Relaxed point defects in CaGa2O4 (Pna21)

Each is one defect in a periodic cell, named by the atoms that it adds and removes. Nearby atoms may have rearranged, and its site needn't be the most stable one. Unless it was free, the lattice is the bulk crystal's, which may come from another functional.

One interstitial Ca atom (Ca17Ga32O64, charge +2), loosely relaxed in r2SCAN:
113
Lattice="0 7.7285 9.1334 0 7.7285 -9.1334 -10.3291 7.7285 0" pbc="T T T"
Ga -6.352 13.769 -7.522
O -8.208 13.902 -7.487
O -4.74 10.445 -7.311
O -2.958 8.224 -6.145
O -1.821 10.748 -6.131
Ga -3.492 10.026 -6.049
Ga -8.974 13.077 -5.988
O -0.447 5.791 -5.929
O -5.57 13.433 -5.883
Ca -1.116 7.662 -4.628
Ca -6.337 11.591 -4.557
O -4.18 10.581 -4.417
O -8.139 13.5 -4.377
O -2.988 13.519 -4.405
O -9.342 16.435 -4.414
Ca -1.763 11.672 -4.093
Ca -6.977 15.416 -4.126
O -4.806 7.805 -3.879
O -4.75 15.643 -3.714
O -9.862 11.394 -3.64
O -9.915 19.074 -3.601
Ga -3.901 9.312 -3.104
Ga -4.144 14.025 -3.061
Ga -4.17 6.169 -3.047
O -2.044 9.285 -2.993
Ga -9.267 13.017 -3.002
O -0.511 6.242 -2.901
Ga -9.104 9.904 -2.921
O -7.24 9.968 -2.895
Ga -9.129 17.561 -2.949
O -7.271 17.686 -2.862
O -5.533 12.852 -2.728
O -2.08 4.102 -1.692
O -2.001 11.807 -1.688
O -3.251 6.615 -1.562
O -7.147 7.471 -1.642
O -7.104 15.199 -1.618
O -3.252 14.311 -1.495
Ga -1.361 2.379 -1.425
Ga -1.541 5.874 -1.424
Ga -6.456 9.182 -1.393
O -4.655 9.571 -1.438
Ga -1.326 10.072 -1.426
O -8.392 12.783 -1.428
Ga -6.659 13.424 -1.4
Ga -1.539 13.606 -1.418
Ga -6.48 16.919 -1.36
O -8.44 20.502 -1.406
O -9.906 9.604 -1.298
O -9.885 17.266 -1.3
O -4.707 17.414 -1.326
Ca -3.941 11.572 -0.302
Ca -3.984 3.836 -0.042
Ca -9.105 7.759 0.034
O -0.951 6.716 0.111
O -0.846 14.448 0.091
Ca -9.167 15.499 0.112
O -2.155 1.965 0.199
O -6.108 4.867 0.182
O -7.24 9.651 0.21
O -2.16 9.712 0.185
O -6.004 12.73 0.21
O -7.265 17.23 0.297
Ca -3.305 7.768 0.382
Ca -8.443 11.556 0.445
Ca -3.207 15.418 0.477
Ca -8.442 19.227 0.457
O -0.298 4.072 0.813
O -5.473 7.545 1.027
O -0.278 11.731 0.972
O -2.985 13.174 1.288
Ga -0.932 2.484 1.494
O -3.066 5.432 1.517
Ga -1.202 5.5 1.533
Ga -1.152 13.253 1.496
Ga -6.124 9.161 1.597
Ga -1.042 10.18 1.59
O -8.205 13.918 1.648
O -5.254 15.325 1.624
Ga -6.37 13.825 1.653
Ga -6.124 16.993 1.722
O -9.877 9.053 1.818
O -4.611 10.207 1.813
O -9.953 16.772 1.907
O -2.981 7.821 2.853
O -8.309 11.381 2.89
Ca -3.868 12.081 2.918
O -8.266 19.099 2.891
Ga -3.78 6.128 3.095
O -2.06 10.515 3.109
O -0.433 5.859 3.174
O -7 9.031 3.189
Ga -8.774 9.595 3.177
Ga -8.998 13.09 3.152
Ga -8.81 17.351 3.228
Ga -3.635 9.44 3.257
O -5.651 13.418 3.329
O -7.047 16.736 3.266
Ga -4.322 14.822 3.487
Ca -1.139 7.642 4.556
O -3.157 13.566 4.558
O -4.324 10.515 4.654
Ca -6.574 11.563 4.715
O -8.195 13.465 4.785
O -9.381 16.465 4.778
Ca -1.653 11.767 5.05
Ca -7.179 15.444 5.106
Ga -3.951 9.408 6.149
O -2.09 9.38 6.132
Ga -9.335 12.969 6.161
O -0.474 6.317 6.291
O -5.611 12.838 6.405
Ga -6.707 13.417 7.769

One interstitial Ga atom (Ca16Ga33O64, charge +3), loosely relaxed in r2SCAN:
113
Lattice="0 7.7285 9.1334 0 7.7285 -9.1334 -10.3291 7.7285 0" pbc="T T T"
Ga -6.46 13.838 -7.525
O -8.335 14.033 -7.456
O -4.745 10.331 -7.278
O -9.818 16.712 -7.141
O -3.194 7.959 -6.288
Ga -9.023 15.158 -6.075
O -0.315 6.295 -5.974
Ga -3.624 9.738 -5.951
O -1.825 10.242 -5.881
O -5.63 13.531 -5.899
Ga -9.378 12.453 -5.824
Ca -6.207 11.577 -4.683
O -8.41 13.765 -4.69
Ca -1.454 7.799 -4.488
O -9.506 16.398 -4.493
O -4.148 10.582 -4.371
O -2.99 13.49 -4.435
Ca -1.765 11.641 -4.102
Ca -6.737 15.266 -4.116
O -9.92 11.657 -4.023
O -9.738 18.948 -3.942
O -4.819 7.948 -3.573
O -4.627 15.641 -3.64
Ga -9.072 10.152 -3.119
Ga -9.373 13.276 -3.136
Ga -4.197 6.33 -2.974
O -7.21 10.047 -2.98
O -5.7 13.078 -2.987
Ga -4.092 13.982 -3.043
Ga -9.062 17.495 -2.963
O -7.214 17.582 -3.018
Ga -3.978 9.436 -2.915
O -0.522 6.518 -2.77
O -2.126 9.29 -2.817
O -8.431 12.677 -1.71
O -7.253 15.183 -1.707
O -2.007 4.131 -1.636
O -7.252 7.512 -1.648
O -1.878 11.79 -1.643
Ga -6.726 13.404 -1.504
Ga -1.48 13.578 -1.472
O -8.473 20.393 -1.54
Ga -1.297 2.437 -1.365
Ga -1.577 5.925 -1.38
O -3.324 6.536 -1.387
Ga -6.522 9.24 -1.407
O -9.809 9.85 -1.443
O -3.238 14.158 -1.449
Ga -6.48 16.868 -1.42
Ga -1.329 10.065 -1.337
O -9.857 17.376 -1.32
O -4.703 17.393 -1.266
O -4.734 9.723 -1.25
Ca -9.119 7.888 -0.166
Ca -4.062 3.902 0.025
O -6.116 12.596 0.042
Ca -9.136 15.505 -0.004
Ca -3.999 11.547 0.137
O -0.798 14.381 0.058
O -2.057 1.91 0.229
O -6.254 4.915 0.195
O -0.906 6.681 0.165
O -7.396 9.621 0.193
O -7.298 17.333 0.177
O -2.117 9.837 0.334
Ca -8.492 11.597 0.297
Ca -3.329 15.514 0.348
Ca -3.388 7.864 0.439
Ca -8.459 19.231 0.417
O -5.481 15.276 0.823
O -5.571 7.592 1
O -0.286 3.962 1.093
Ga -6.341 13.797 1.474
O -8.202 13.9 1.464
Ga -6.105 16.86 1.524
Ga -0.989 2.36 1.645
O -3.048 5.387 1.613
Ga -1.186 5.506 1.581
Ga -6.319 9.151 1.626
O -2.97 13.178 1.629
Ga -1.15 13.43 1.588
O -0.136 11.854 1.693
Ga -0.991 10.152 1.757
O -9.846 16.805 1.757
O -4.882 10.262 1.966
O -3.152 7.928 2.848
O -8.109 11.486 2.768
O -8.062 18.953 2.92
Ga -8.9 13.198 3.034
Ga -3.822 6.211 3.105
O -7.423 8.726 3.103
O -5.571 13.407 3.105
Ga -3.832 13.97 3.118
O -6.995 16.408 3.052
Ga -8.658 17.168 3.098
O -0.359 5.912 3.184
Ga -3.689 9.663 3.247
O -1.921 10.264 3.299
Ga -8.931 10.019 3.399
Ca -1.168 7.729 4.526
Ca -6.266 11.701 4.549
O -8.12 13.51 4.688
O -9.369 16.583 4.713
O -4.216 10.57 4.804
O -3.041 13.585 4.766
Ca -1.998 11.596 5.112
Ca -7.023 15.448 5.072
Ga -9.286 12.901 5.975
O -0.461 6.208 6.179
Ga -3.899 9.405 6.23
O -2.037 9.342 6.263
O -5.634 12.939 6.387
Ga -6.784 13.445 7.725

One interstitial Ga atom (Ca16Ga33O64, charge +1), loosely relaxed in r2SCAN:
113
Lattice="0 7.7285 9.1334 0 7.7285 -9.1334 -10.3291 7.7285 0" pbc="T T T"
Ga -6.424 13.669 -7.566
O -8.264 13.929 -7.497
O -4.708 10.432 -7.333
O -2.839 8.377 -6.067
O -1.852 10.942 -6.142
Ga -3.485 10.117 -6.02
Ga -8.986 13.116 -5.98
O -0.42 5.909 -5.874
O -5.651 13.387 -5.912
Ca -6.383 11.542 -4.575
Ca -1.066 7.712 -4.549
O -4.195 10.613 -4.385
O -3.056 13.553 -4.409
O -9.308 16.476 -4.387
O -8.17 13.473 -4.34
Ca -7.025 15.406 -4.127
O -4.757 7.758 -3.995
Ca -1.769 11.748 -4.049
O -9.903 19.109 -3.657
O -9.98 11.387 -3.588
O -4.889 15.547 -3.479
Ga -3.913 9.263 -3.151
Ga -4.187 6.15 -3.103
O -2.054 9.281 -2.979
Ga -9.141 9.894 -2.952
Ga -9.335 13 -2.987
Ga -4.186 13.927 -3.002
O -7.279 9.948 -2.898
Ga -9.088 17.641 -2.945
O -7.227 17.695 -2.854
O -0.443 6.388 -2.779
O -5.577 12.751 -2.721
O -2.085 4.121 -1.702
O -7.197 7.419 -1.706
O -3.291 6.622 -1.596
O -2.021 11.771 -1.646
O -7.183 15.173 -1.589
O -4.698 9.503 -1.489
Ga -1.336 2.424 -1.389
Ga -1.575 5.903 -1.422
Ga -6.506 9.123 -1.403
Ga -1.332 10.042 -1.413
O -8.426 12.739 -1.424
Ga -6.703 13.393 -1.431
Ga -1.551 13.571 -1.397
O -3.311 14.166 -1.404
Ga -6.455 16.873 -1.364
O -8.51 20.47 -1.417
O -9.902 9.59 -1.302
O -9.856 17.35 -1.296
O -4.66 17.301 -1.237
Ca -4.023 11.415 -0.278
Ca -4.011 3.852 -0.052
Ca -9.143 7.762 0.047
Ca -9.15 15.437 0.025
O -6.186 4.767 0.144
O -0.998 6.721 0.135
O -0.928 14.468 0.108
O -2.14 2.045 0.236
O -7.309 9.574 0.195
O -2.129 9.662 0.21
O -5.994 12.704 0.157
O -7.229 17.217 0.287
Ca -3.388 7.773 0.416
Ca -8.433 11.526 0.45
Ca -3.316 15.598 0.353
Ca -8.631 19.089 0.425
O -0.274 4.107 0.849
O -5.597 7.428 0.889
O -0.496 11.816 1.058
O -3.122 5.469 1.535
Ga -0.938 2.535 1.554
Ga -1.253 5.502 1.56
Ga -6.158 9.038 1.564
O -4.648 10.058 1.57
Ga -1.006 10.135 1.618
Ga -1.22 13.407 1.615
Ga -6.286 13.748 1.637
O -3.082 13.689 1.746
O -8.12 13.922 1.667
O -5.27 15.329 1.688
O -9.723 16.94 1.663
Ga -6.125 17.011 1.734
O -9.907 9.073 1.856
O -3.273 7.917 2.861
O -8.292 11.392 2.883
Ga -3.668 12.241 2.887
O -8.324 19.145 2.872
Ga -3.885 6.196 3.104
Ga -3.558 9.744 3.105
Ga -8.988 13.107 3.137
O -0.408 5.945 3.15
O -7.002 9.014 3.178
Ga -8.763 9.615 3.185
O -5.397 13.201 3.194
Ga -8.812 17.377 3.196
O -1.634 9.907 3.329
Ga -4.092 14.781 3.308
O -7.007 16.887 3.317
Ca -1.241 7.746 4.488
O -3.123 13.488 4.539
Ca -6.422 11.491 4.625
O -4.281 10.419 4.749
O -9.387 16.468 4.722
O -8.16 13.494 4.761
Ca -1.813 11.525 5.011
Ca -7.143 15.48 5.07
Ga -9.34 13.014 6.118
Ga -3.952 9.294 6.187
O -0.55 6.278 6.255
O -2.094 9.297 6.252
O -5.631 12.822 6.378
Ga -6.76 13.363 7.742

O in place of one Ca atom (Ca15Ga32O65, charge +2), loosely relaxed in r2SCAN:
112
Lattice="0 7.7285 9.1334 0 7.7285 -9.1334 -10.3291 7.7285 0" pbc="T T T"
Ga -6.467 13.816 -7.538
Ga -1.259 9.472 -7.406
O -4.738 10.452 -7.364
O -8.315 13.889 -7.444
O -9.913 16.632 -7.228
O -1.824 11.065 -6.497
O -2.601 8.476 -6.354
Ga -3.51 10.139 -6.075
Ga -9.053 13.041 -5.966
O -0.496 5.794 -5.824
O -5.748 13.556 -5.85
Ca -6.392 11.543 -4.621
O -2.991 6.084 -4.463
O -3.053 13.58 -4.46
Ca -1.107 7.635 -4.405
O -4.06 10.734 -4.443
O -9.338 16.455 -4.392
O -8.254 13.351 -4.28
Ca -7.055 15.314 -4.207
Ca -1.72 11.78 -4.089
O -4.762 8.012 -3.709
O -4.907 15.558 -3.596
O -9.947 19.091 -3.469
O -10.183 11.307 -3.359
Ga -4.193 13.947 -3.056
Ga -4.137 6.412 -3.019
O -2.022 9.368 -3.01
Ga -3.884 9.485 -3.046
Ga -9.151 9.809 -3.015
Ga -9.43 12.908 -2.969
O -7.333 10.112 -2.934
Ga -9.075 17.584 -2.938
O -5.649 12.838 -2.796
O -7.221 17.704 -2.841
O -0.406 6.371 -2.549
O -7.151 7.573 -1.758
O -2.232 4 -1.748
O -2.004 11.794 -1.624
O -7.247 15.119 -1.589
Ga -6.504 9.303 -1.461
O -3.333 14.128 -1.458
O -3.202 6.611 -1.43
O -10.001 9.36 -1.421
O -4.703 9.77 -1.402
Ga -1.268 10.093 -1.441
Ga -1.546 13.586 -1.388
Ga -6.511 16.835 -1.366
Ga -1.603 5.694 -1.307
O -8.386 12.752 -1.291
Ga -6.546 13.432 -1.334
O -9.829 17.261 -1.274
O -4.7 17.253 -1.285
O -9.801 11.321 -0.203
O -8.65 11.73 -0.163
Ca -4.132 3.875 -0.136
Ca -9.081 7.72 0.016
Ca -3.896 11.623 -0.024
O -2.115 1.985 0.138
O -7.385 9.65 0.131
O -0.956 14.481 0.142
Ca -9.191 15.355 0.097
O -6.197 4.918 0.166
O -2.062 9.585 0.16
O -5.853 12.848 0.222
Ca -3.396 15.537 0.232
O -0.722 5.783 0.318
O -7.233 17.193 0.311
Ca -3.527 7.897 0.425
Ca -8.495 19.198 0.401
O -5.686 7.609 0.933
O -0.373 11.805 0.953
Ga -6.243 9.285 1.537
Ga -0.993 10.174 1.549
O -3.278 5.566 1.572
Ga -1.209 13.316 1.599
O -3.065 13.398 1.635
O -5.17 15.293 1.64
O -4.683 10.25 1.679
Ga -6.328 13.762 1.74
Ga -6.078 16.923 1.724
O -8.128 14.123 1.817
O -9.897 16.755 1.789
Ga -1.511 5.124 1.873
O -3.199 8.01 2.889
O -8.388 19.077 2.884
O -8.314 11.383 3.011
Ga -3.98 6.35 3.141
O -7.039 8.99 3.146
Ga -3.661 9.787 3.134
O -1.933 10.458 3.085
Ga -8.965 13.09 3.134
Ga -3.905 14.232 3.073
Ga -8.783 17.281 3.147
Ga -8.783 9.627 3.171
O -0.461 5.705 3.263
O -6.971 16.888 3.304
O -5.573 13.407 3.392
Ca -1.229 7.667 4.503
O -4.252 10.56 4.729
Ca -6.387 11.62 4.654
O -9.409 16.427 4.676
O -8.193 13.478 4.802
Ca -1.975 11.731 4.912
Ca -6.962 15.351 4.959
O -2.168 9.183 6.132
Ga -4.019 9.32 6.108
Ga -9.341 13.026 6.162
O -0.563 6.291 6.26
O -5.537 12.975 6.434
Ga -1.409 10.051 7.583
Ga -6.724 13.53 7.737
O -8.496 12.953 7.782

O in place of one Ca atom (Ca15Ga32O65, charge -2), loosely relaxed in r2SCAN:
112
Lattice="0 7.7285 9.1334 0 7.7285 -9.1334 -10.3291 7.7285 0" pbc="T T T"
O -8.271 13.858 -7.508
O -4.661 10.336 -7.38
O -10.173 16.464 -7
O -3.094 8.029 -6.223
Ga -3.569 9.825 -5.997
O -1.882 10.534 -6.018
Ga -9.041 13.038 -6.01
O -0.506 5.746 -5.899
O -5.638 13.5 -5.94
Ca -1.047 7.817 -4.766
Ca -6.391 11.594 -4.617
O -4.22 10.626 -4.437
O -8.237 13.421 -4.393
O -3.107 13.596 -4.354
O -9.199 16.419 -4.426
Ca -1.85 11.739 -4.147
Ca -7.022 15.327 -4.107
O -4.892 7.98 -3.582
O -4.847 15.702 -3.612
O -10.027 11.386 -3.494
O -10.118 19.064 -3.348
Ga -4.231 6.356 -3.029
O -2.086 9.324 -3.001
Ga -3.941 9.446 -3.025
Ga -9.125 9.87 -3.001
Ga -9.38 13.033 -2.974
Ga -4.277 14.067 -2.996
Ga -9.07 17.595 -3.016
O -0.587 6.35 -2.933
O -7.289 10.124 -2.938
O -5.77 13.002 -2.86
O -7.236 17.872 -2.836
O -2.045 4.099 -1.658
O -7.262 7.628 -1.612
O -2.119 11.805 -1.65
O -7.108 15.283 -1.64
Ga -1.311 2.389 -1.464
Ga -1.595 5.898 -1.471
O -9.99 9.32 -1.492
Ga -6.494 9.301 -1.479
Ga -1.263 10.129 -1.504
O -3.365 6.487 -1.425
O -4.713 9.788 -1.373
O -8.602 13.112 -1.351
Ga -6.802 13.43 -1.372
Ga -1.645 13.59 -1.444
O -3.37 14.267 -1.427
Ga -6.459 16.984 -1.388
O -9.854 17.207 -1.357
O -4.669 17.496 -1.325
Ca -9.291 7.613 -0.071
Ca -3.961 3.911 -0.018
Ca -3.96 11.616 -0.026
Ca -9.129 15.299 -0.05
O -6.147 4.953 0.11
O -1.002 6.654 0.12
O -2.075 9.668 0.13
O -5.928 12.779 0.098
O -1.067 14.393 0.133
O -2.029 2.075 0.229
O -7.011 10.028 0.218
O -7.237 17.388 0.245
Ca -3.307 7.807 0.422
Ca -3.278 15.601 0.42
Ca -8.468 19.269 0.386
O -8.211 9.39 0.832
O -5.533 7.598 0.899
O -0.337 11.765 0.917
O -5.404 15.299 1.139
O -0.064 4.11 1.316
Ga -0.935 10.12 1.508
Ga -0.839 2.476 1.619
O -3.092 5.475 1.611
Ga -1.219 5.512 1.593
Ga -6.413 6.123 1.554
Ga -6.035 9.208 1.623
Ga -1.262 13.214 1.566
Ga -6.394 13.779 1.57
Ga -6.096 16.92 1.612
O -4.549 10.266 1.749
O -3.108 13.181 1.656
O -9.82 16.741 1.724
O -8.201 14.026 1.763
O -8.341 19.071 2.848
O -3.121 7.972 2.891
Ga -9.101 12.862 2.934
Ga -8.652 9.465 2.955
Ga -3.852 6.267 3.14
O -1.773 10.368 3.129
Ga -3.887 14.069 3.119
Ga -8.742 17.268 3.107
O -6.856 8.919 3.211
Ga -3.53 9.771 3.181
O -8.287 11.24 3.22
O -6.948 16.802 3.223
O -0.495 5.902 3.255
O -5.649 13.506 3.267
Ca -1.16 7.725 4.548
Ca -6.419 11.626 4.574
O -4.18 10.634 4.698
O -8.311 13.415 4.692
O -3.099 13.612 4.739
O -9.342 16.463 4.667
Ca -1.808 11.774 4.939
Ca -7.029 15.247 4.878
Ga -3.959 9.451 6.124
Ga -9.392 13 6.093
O -2.118 9.318 6.167
O -0.571 6.331 6.289
O -5.763 13.075 6.294
O -8.561 12.989 7.747
Ga -6.79 13.562 7.729

O in place of one Ca atom (Ca15Ga32O65, charge -4), loosely relaxed in r2SCAN:
112
Lattice="0 7.7285 9.1334 0 7.7285 -9.1334 -10.3291 7.7285 0" pbc="T T T"
Ga -6.363 13.777 -7.599
O -8.213 13.974 -7.534
O -4.583 10.273 -7.425
O -10.055 16.614 -7.181
O -2.987 8.02 -6.162
O -1.838 10.7 -6.212
Ga -3.43 9.818 -6.07
Ga -8.95 13.116 -6.043
O -0.432 5.772 -5.93
O -5.684 13.453 -5.897
Ca -1.099 7.678 -4.572
Ca -6.312 11.54 -4.63
O -4.152 10.528 -4.475
O -8.22 13.565 -4.397
O -3.162 13.613 -4.395
O -9.37 16.483 -4.396
Ca -1.944 11.761 -4.243
Ca -7.141 15.542 -4.177
O -9.843 11.422 -3.688
O -4.934 15.628 -3.672
O -4.786 7.832 -3.537
O -0.086 11.325 -3.054
Ga -9.007 17.793 -3.1
Ga -4.101 6.196 -2.985
O -2.054 9.29 -2.995
Ga -3.903 9.359 -3.028
Ga -9.077 9.904 -3.03
O -7.217 9.945 -2.971
Ga -9.325 13.046 -2.992
Ga -4.314 14.015 -3.002
O -7.136 17.64 -2.864
O -0.6 6.195 -2.777
O -5.666 12.785 -2.762
O -2.11 3.864 -2.018
O -7.18 7.431 -1.697
Ga -1.15 10.265 -1.612
O -2.253 11.858 -1.65
O -7.047 15.137 -1.615
O -8.392 20.338 -1.599
O -9.932 9.413 -1.507
Ga -1.664 13.611 -1.461
O -3.379 14.348 -1.465
Ga -6.503 9.163 -1.422
O -4.697 9.636 -1.36
O -8.567 12.955 -1.357
Ga -6.777 13.3 -1.36
Ga -6.376 16.835 -1.387
O -4.597 17.37 -1.352
O -3.296 6.197 -1.335
O -9.715 17.3 -1.339
Ga -1.48 5.543 -1.235
Ca -3.952 11.553 -0.053
Ca -9.116 15.337 -0.058
Ca -3.776 3.876 -0.033
O -2.043 9.739 0.03
O -6.103 4.889 0.111
O -1.009 6.881 0.142
Ca -9.192 7.903 0.112
O -0.98 14.412 0.086
O -1.951 1.875 0.158
O -7.324 9.502 0.174
O -5.94 12.698 0.157
Ca -3.288 7.831 0.291
O -7.151 17.225 0.256
Ca -8.479 19.071 0.279
O -1.198 4.321 0.362
Ca -3.21 15.53 0.449
O -0.281 11.811 0.843
O -5.41 7.583 1.192
Ga -0.719 2.717 1.41
Ga -0.912 10.163 1.405
O -5.295 15.201 1.373
Ga -1.195 13.249 1.53
O -3.244 5.664 1.611
Ga -1.376 5.695 1.566
Ga -6.175 9.238 1.563
O -3.051 13.235 1.612
Ga -6.388 13.698 1.633
O -4.636 10.266 1.725
O -9.726 16.877 1.661
Ga -6.021 16.863 1.656
O -8.174 14.013 1.824
O -9.441 11.348 2.037
O -8.236 19.158 2.789
O -3.011 8.041 2.942
O -1.796 10.523 2.972
Ga -3.957 6.433 3.137
Ga -8.905 9.843 3.138
Ga -3.5 9.811 3.091
Ga -9.078 12.876 3.089
Ga -3.887 14.08 3.092
Ga -8.706 17.376 3.102
O -0.565 5.793 3.188
O -7.058 9.318 3.155
O -5.593 13.321 3.282
O -6.905 16.882 3.257
O -8.484 11.3 4.376
Ca -1.087 7.638 4.53
Ca -6.231 11.432 4.602
O -9.381 16.564 4.606
O -4.085 10.533 4.692
O -3.025 13.591 4.689
O -8.547 13.796 4.684
Ca -1.69 11.792 4.861
Ca -6.999 15.341 4.966
Ga -9.414 12.931 6.035
O -2.084 9.027 6.11
Ga -3.903 9.307 6.084
O -0.554 6.316 6.3
O -5.625 12.888 6.279
Ga -1.371 9.949 7.58
Ga -6.726 13.379 7.659

O in place of one Ca atom (Ca15Ga32O65, charge +3, atomic moments summing to 0.9 μB), loosely relaxed in r2SCAN:
112
Lattice="0 7.7285 9.1334 0 7.7285 -9.1334 -10.3291 7.7285 0" pbc="T T T"
Ga -6.49 13.821 -7.524
Ga -1.305 9.459 -7.383
O -8.329 13.977 -7.419
O -4.75 10.454 -7.345
O -9.931 16.681 -7.255
O -1.842 11.053 -6.454
O -2.607 8.465 -6.319
Ga -3.54 10.114 -6.047
Ga -9.051 13.07 -5.966
O -0.496 5.821 -5.827
O -5.761 13.574 -5.833
Ca -6.398 11.551 -4.627
O -3.053 13.556 -4.484
O -2.998 6.052 -4.446
Ca -1.146 7.602 -4.37
O -4.074 10.724 -4.42
O -9.35 16.388 -4.364
O -8.24 13.387 -4.286
Ca -7.009 15.317 -4.247
Ca -1.723 11.783 -4.081
O -4.762 7.989 -3.693
O -9.784 19.11 -3.709
O -4.89 15.534 -3.58
O -10.159 11.357 -3.442
Ga -4.171 13.917 -3.065
Ga -4.14 6.392 -3
O -2.025 9.35 -3.007
Ga -3.896 9.473 -3.033
Ga -9.181 9.85 -3.017
Ga -9.433 12.948 -2.993
Ga -9.028 17.568 -2.966
O -7.334 10.047 -2.949
O -7.187 17.662 -2.866
O -5.63 12.813 -2.809
O -0.387 6.396 -2.474
O -2.244 3.964 -1.769
O -7.169 7.556 -1.689
O -1.916 11.77 -1.672
O -7.238 15.098 -1.595
O -3.314 14.057 -1.455
O -3.189 6.597 -1.414
Ga -6.525 9.314 -1.421
O -10.007 9.412 -1.421
O -4.706 9.747 -1.383
Ga -1.281 10.045 -1.433
O -8.328 12.673 -1.367
Ga -6.517 13.419 -1.353
Ga -1.511 13.571 -1.394
Ga -6.483 16.804 -1.378
O -8.465 20.563 -1.436
Ga -1.618 5.644 -1.313
O -4.687 17.233 -1.282
O -9.804 17.34 -1.319
O -9.898 11.538 -0.233
O -8.703 11.84 -0.192
Ca -4.158 3.864 -0.138
Ca -9.075 7.802 0.016
Ca -3.87 11.63 -0.041
O -0.932 14.489 0.118
Ca -9.104 15.425 0.059
O -2.156 1.971 0.163
O -6.234 4.909 0.197
O -2.039 9.553 0.169
O -7.395 9.693 0.16
O -5.818 12.847 0.201
Ca -3.408 15.498 0.224
O -0.704 5.59 0.321
O -7.228 17.158 0.292
Ca -3.557 7.91 0.422
Ca -8.513 19.163 0.386
O -0.386 11.813 0.947
O -5.686 7.618 1.001
Ga -6.232 9.309 1.533
O -3.29 5.568 1.553
Ga -0.979 10.178 1.552
Ga -1.187 13.34 1.589
O -3.044 13.411 1.624
O -4.653 10.251 1.659
Ga -6.295 13.74 1.726
O -8.122 14.02 1.734
O -5.172 15.285 1.669
O -9.842 16.798 1.737
Ga -6.083 16.919 1.725
Ga -1.556 5.078 1.908
O -3.206 8.004 2.89
O -8.373 19.115 2.861
Ga -3.991 6.353 3.13
Ga -3.651 9.782 3.123
O -1.901 10.402 3.104
Ga -9.012 13.241 3.141
Ga -3.898 14.193 3.08
O -0.499 5.777 3.237
O -7.035 9.191 3.178
Ga -8.84 9.536 3.203
Ga -8.795 17.33 3.151
O -5.544 13.307 3.35
O -6.992 16.895 3.291
O -8.649 11.389 3.384
Ca -1.262 7.702 4.494
O -4.233 10.54 4.73
Ca -6.33 11.605 4.707
O -9.443 16.47 4.662
O -8.18 13.615 4.759
Ca -1.976 11.697 4.914
Ca -6.986 15.49 5.037
Ga -4.007 9.304 6.11
Ga -9.295 13.089 6.108
O -0.566 6.235 6.213
O -2.166 9.14 6.16
O -5.515 12.937 6.481
Ga -1.427 10.014 7.618
Ga -6.726 13.51 7.756

O in place of one Ca atom (Ca15Ga32O65, charge +1, atomic moments summing to 0.8 μB), loosely relaxed in r2SCAN:
112
Lattice="0 7.7285 9.1334 0 7.7285 -9.1334 -10.3291 7.7285 0" pbc="T T T"
Ga -6.457 13.799 -7.539
O -8.305 13.915 -7.466
Ga -1.197 9.557 -7.407
O -4.68 10.368 -7.409
O -1.796 11.173 -6.548
O -2.434 8.595 -6.325
Ga -3.451 10.169 -6.098
Ga -9.037 13.07 -5.972
O -0.488 5.815 -5.857
O -5.753 13.537 -5.84
Ca -6.404 11.561 -4.612
Ca -1.157 7.645 -4.468
O -4.064 10.718 -4.468
O -3.079 13.6 -4.442
O -9.361 16.469 -4.419
O -8.246 13.431 -4.315
Ca -7.055 15.358 -4.183
Ca -1.745 11.816 -4.097
O -4.815 7.972 -3.676
O -4.891 15.583 -3.623
O -10.06 11.382 -3.5
O -9.978 19.089 -3.5
Ga -3.917 9.461 -3.073
Ga -4.184 6.366 -3.024
O -2.059 9.339 -3
Ga -9.17 9.853 -3.022
Ga -9.392 12.985 -2.952
Ga -4.218 13.97 -3.033
O -7.317 10.028 -2.935
Ga -9.11 17.586 -2.946
O -5.663 12.844 -2.799
O -7.262 17.742 -2.824
O -0.512 6.351 -2.661
O -2.124 3.966 -1.715
O -7.154 7.525 -1.675
O -7.196 15.193 -1.667
O -2.043 11.793 -1.637
O -9.999 9.31 -1.489
O -3.269 6.495 -1.423
Ga -6.51 9.271 -1.424
O -4.717 9.76 -1.419
Ga -1.304 10.087 -1.447
Ga -6.681 13.432 -1.398
Ga -1.567 13.586 -1.386
O -3.334 14.18 -1.448
Ga -6.49 16.881 -1.369
O -8.495 20.584 -1.373
Ga -1.593 5.697 -1.321
O -8.513 13.005 -1.301
O -9.866 17.243 -1.294
O -4.692 17.325 -1.323
Ca -4.09 3.882 -0.139
O -8.551 11.503 -0.061
Ca -3.953 11.607 -0.078
Ca -9.09 7.75 -0.016
Ca -9.206 15.284 0.047
O -5.88 12.882 0.138
O -0.969 14.471 0.142
O -2.112 1.942 0.152
O -6.186 4.899 0.17
O -7.353 9.597 0.19
O -2.083 9.583 0.162
O -0.801 5.975 0.316
O -9.676 11.306 0.341
Ca -3.36 15.499 0.341
O -7.178 17.161 0.334
Ca -3.461 7.819 0.434
Ca -8.49 19.143 0.412
O -0.367 11.795 0.911
O -5.59 7.592 1.059
Ga -0.985 10.169 1.53
O -3.307 5.6 1.593
Ga -6.198 9.263 1.585
O -3.054 13.323 1.593
Ga -1.191 13.292 1.584
O -4.669 10.283 1.676
Ga -6.393 13.698 1.683
O -9.844 16.804 1.725
O -9.842 8.994 1.833
O -8.155 14.148 1.821
O -5.155 15.195 1.764
Ga -6.042 16.858 1.758
Ga -1.517 5.232 1.863
O -3.166 8.038 2.909
O -8.364 19.106 2.867
O -8.351 11.428 3.041
Ga -3.632 9.822 3.117
O -1.899 10.485 3.079
Ga -4.003 13.91 3.051
Ga -8.775 17.309 3.126
Ga -4.004 6.399 3.161
O -6.995 9.105 3.221
Ga -8.774 9.665 3.172
Ga -8.979 13.137 3.16
O -0.468 5.787 3.262
O -5.642 13.12 3.263
O -6.964 16.906 3.317
Ca -1.227 7.689 4.529
Ca -6.436 11.522 4.635
O -3.063 13.738 4.641
O -9.414 16.463 4.648
O -4.237 10.578 4.711
O -8.216 13.533 4.826
Ca -1.904 11.705 4.961
Ca -7.055 15.446 5.04
O -2.156 9.221 6.109
Ga -4.004 9.346 6.09
Ga -9.359 13.012 6.162
O -0.585 6.265 6.259
O -5.577 12.92 6.402
Ga -1.377 9.98 7.622
Ga -6.74 13.462 7.724
